Relaxed crystal structures

Bi4TeS5 (C2/m), relaxed in r2SCAN+rVV10:
{"group": "C2/m", "cell": {"a": 17.816, "b": 4.124, "c": 8.378, "beta": 105.98}, "sites": [["Bi", "4i", 0.1863, 0, 0.1189], ["Bi", "4i", 0.4795, 0, 0.7105], ["Te", "2a", 0, 0, 0], ["S", "2c", 0, 0, 0.5], ["S", "4i", 0.3381, 0, 0.1206], ["S", "4i", 0.3307, 0, 0.6514]]}

Ag4TeS5 (Cm), relaxed in r2SCAN+rVV10:
{"group": "Cm", "cell": {"a": 7.224, "b": 10.043, "c": 6.778, "beta": 104.16}, "sites": [["Te", "2a", 0.013, 0, 0.177], ["S", "2a", 0.1511, 0, -0.1015], ["S", "4b", 0.792, 0.18, 0.0845], ["S", "4b", 0.4018, 0.1067, 0.5541], ["Ag", "4b", 0.5629, 0.1536, 0.285], ["Ag", "4b", 0.1633, 0.2319, 0.7203]]}

Ag4TeS5 (P1), relaxed in r2SCAN+rVV10:
{"group": "P1", "cell": {"a": 6.246, "b": 5.642, "c": 7.096, "alpha": 108.97, "beta": 105.17, "gamma": 104.01}, "sites": [["Te", "1a", 0.013, 0.013, 0.177], ["S", "1a", -0.0926, -0.1404, 0.7641], ["S", "1a", 0.6387, 0.9636, 0.234], ["S", "1a", 1.0573, 0.6181, 0.2159], ["S", "1a", 0.283, 0.3716, 0.617], ["S", "1a", 0.5314, 0.2467, 0.7684], ["Ag", "1a", 0.4689, 0.7665, 0.4986], ["Ag", "1a", 0.7787, 0.4683, 0.413], ["Ag", "1a", 0.9758, 0.3479, 0.7901], ["Ag", "1a", 0.3403, 0.9032, 0.8948]]}

Ca4SnS5 (I4/mmm), relaxed in r2SCAN+rVV10:
{"group": "I4/mmm", "cell": {"a": 4.028, "c": 28.554}, "sites": [["Ca", "4e", 0, 0, 0.2008], ["Ca", "4e", 0, 0, 0.3995], ["Sn", "2a", 0, 0, 0], ["S", "2b", 0, 0, 0.5], ["S", "4e", 0, 0, 0.1016], ["S", "4e", 0, 0, 0.2998]]}
